Relaxed structures: Fm-3m PbSe(110) on F-43m GaP(110)

3 cells of PbSe(110) on 4 of GaP(110), with [1-1-2] along [1-10]; the film is strained by +2.1% and +2.1% in the plane and −1.8% along its normal. The learned potential PET-MAD placed the film on the substrate, for up to three pairs of terminations. DFT then relaxed up to 6 Å on each side of the interface, with the rest of the substrate held and the rest of the film rigid, and the same atoms of each slab alone.

The strained slab of Fm-3m PbSe(110) alone (33 Pb and 33 Se atoms), relaxed in r2SCAN+rVV10:
66
Lattice="7.6854 0 0 0 10.8689 0 0 0 34.56" pbc="T T F"
Pb 3.68 0.402 6.738
Se 1.418 2.001 6.687
Pb 6.242 4.025 6.738
Se 3.98 5.624 6.687
Pb 1.118 7.648 6.738
Se 6.542 9.247 6.687
Pb 0.008 0.282 8.593
Se 5.179 2.059 8.614
Pb 2.57 3.905 8.594
Se 0.055 5.682 8.614
Pb 5.132 7.528 8.594
Se 2.617 9.305 8.614
Pb 3.787 0.326 10.962
Se 1.435 1.991 10.952
Pb 6.349 3.949 10.962
Se 3.997 5.614 10.952
Pb 1.225 7.572 10.962
Se 6.559 9.237 10.952
Pb 0.067 0.24 13.011
Se 5.191 2.051 13.011
Pb 2.629 3.863 13.011
Se 0.067 5.674 13.011
Pb 5.191 7.486 13.011
Se 2.629 9.297 13.011
Pb 3.91 0.24 15.145
Se 1.348 2.051 15.145
Pb 6.472 3.863 15.145
Se 3.91 5.674 15.145
Pb 1.348 7.486 15.145
Se 6.472 9.297 15.145
Pb 0.067 0.24 17.279
Se 5.191 2.051 17.279
Pb 2.629 3.863 17.279
Se 0.067 5.674 17.279
Pb 5.191 7.486 17.279
Se 2.629 9.297 17.279
Pb 3.91 0.24 19.413
Se 1.348 2.051 19.413
Pb 6.472 3.863 19.413
Se 3.91 5.674 19.413
Pb 1.348 7.486 19.413
Se 6.472 9.297 19.413
Pb 0.067 0.24 21.547
Se 5.191 2.051 21.547
Pb 2.629 3.863 21.547
Se 0.067 5.674 21.547
Pb 5.191 7.486 21.547
Se 2.629 9.297 21.547
Pb 3.799 0.321 23.596
Se 1.451 1.976 23.603
Pb 6.36 3.944 23.596
Se 4.013 5.599 23.603
Pb 1.237 7.567 23.596
Se 6.574 9.222 23.603
Pb 0.037 0.261 25.975
Se 5.167 2.066 25.957
Pb 2.599 3.884 25.975
Se 0.044 5.689 25.957
Pb 5.16 7.507 25.975
Se 2.606 9.312 25.957
Pb 3.704 0.386 27.834
Pb 6.265 4.009 27.834
Pb 1.142 7.632 27.834
Se 1.435 1.987 27.882
Se 3.997 5.61 27.882
Se 6.559 9.233 27.882
